Relaxed structures from a DFT study of the gas-phase protolysis MoO2F2 + HCOOH → MoO2(HCOO)F + HF

They can include metastable forms and fragments. Learned potentials proposed many of the starting structures.

A free molecule (1 C, 1 F, 1 H, 1 Mo and 4 O atoms, singlet), relaxed in ωB97X-D3(BJ):
8
pbc="F F F"
Mo 0.594 0.617 0.494
F -0.282 2.132 1.079
O 1.849 1.162 -0.444
O 1.232 -0.079 1.857
O -1.347 0.091 -0.314
C -0.88 -0.992 -0.773
H -1.513 -1.704 -1.329
O 0.346 -1.226 -0.569

The reactants' complex (1 C, 2 F, 2 H, 1 Mo and 4 O atoms, singlet), relaxed in ωB97X-D3(BJ):
10
pbc="F F F"
Mo -0.398 -0.357 -1.385
F -1.381 0.715 -0.089
F -1.796 -0.091 -2.56
O 0.914 0.217 -2.225
O -0.293 -2.012 -1.296
O 0.957 -0.35 0.398
C 0.941 0.125 1.531
H 1.788 -0.047 2.217
O -0.008 0.847 2.047
H -0.724 0.953 1.362

The reactants' complex (1 C, 2 F, 2 H, 1 Mo and 4 O atoms, singlet), relaxed in ωB97X-D3(BJ):
10
pbc="F F F"
Mo -0.09 -1.312 0.526
F -1.681 -1.013 1.439
F -0.278 -3.137 0.655
O 0.07 -1.071 -1.143
O 1.371 -1.034 1.264
O -0.287 0.937 0.599
C 0.029 1.764 -0.254
H -0.038 2.843 -0.035
O 0.454 1.505 -1.456
H 0.449 0.518 -1.595
